Relaxed crystal structures

Re3As7 (Im-3m), relaxed in PBEsol:
{"group": "Im-3m", "cell": {"a": 8.748}, "sites": [["Re", "12e", 0.3406, 0, 0], ["As", "12d", 0.25, 0, 0.5], ["As", "16f", 0.1661, 0.1661, 0.1661]]}

Tc3Sb7 (Im-3m), relaxed in r2SCAN:
{"group": "Im-3m", "cell": {"a": 9.498}, "sites": [["Tc", "12e", 0.3412, 0, 0], ["Sb", "12d", 0.25, 0, 0.5], ["Sb", "16f", 0.163, 0.163, 0.163]]}

Tc3Sb4As3 (Im-3m), relaxed in r2SCAN:
{"group": "Im-3m", "cell": {"a": 9.221}, "sites": [["Tc", "12e", 0.3469, 0, 0], ["As", "12d", 0.25, 0, 0.5], ["Sb", "16f", 0.1641, 0.1641, 0.1641]]}

Tc3As7 (Cmcm), relaxed in r2SCAN:
{"group": "Cmcm", "cell": {"a": 3.875, "b": 8.585, "c": 20.433}, "sites": [["Tc", "8f", 0, 0.065, 0.06], ["Tc", "4c", 0, 0.5017, 0.25], ["As", "8f", 0, 0.3621, 0.0328], ["As", "8f", 0, 0.9228, 0.1687], ["As", "8f", 0, 0.6431, 0.1334], ["As", "4c", 0, 0.2005, 0.25]]}

Tc3Ge7 (Cmcm), no spin, relaxed in r2SCAN:
{"group": "Cmcm", "cell": {"a": 3.218, "b": 9.008, "c": 22.093}, "sites": [["Tc", "8f", 0, 0.0732, 0.0598], ["Tc", "4c", 0, 0.5203, 0.25], ["Ge", "8f", 0, 0.3546, 0.0303], ["Ge", "8f", 0, 0.9435, 0.163], ["Ge", "8f", 0, 0.6777, 0.1352], ["Ge", "4c", 0, 0.2376, 0.25]]}

Tc3As7 (R3), relaxed in r2SCAN:
{"group": "R3", "cell": {"a": 8.48, "c": 8.931}, "sites": [["Tc", "9b", 0.1053, 0.2261, 0.3333], ["As", "9b", 0.2528, 0.0102, 0.8739], ["As", "9b", 0.757, 0.0242, 0.1007], ["As", "3a", 0, 0, 0.539]]}
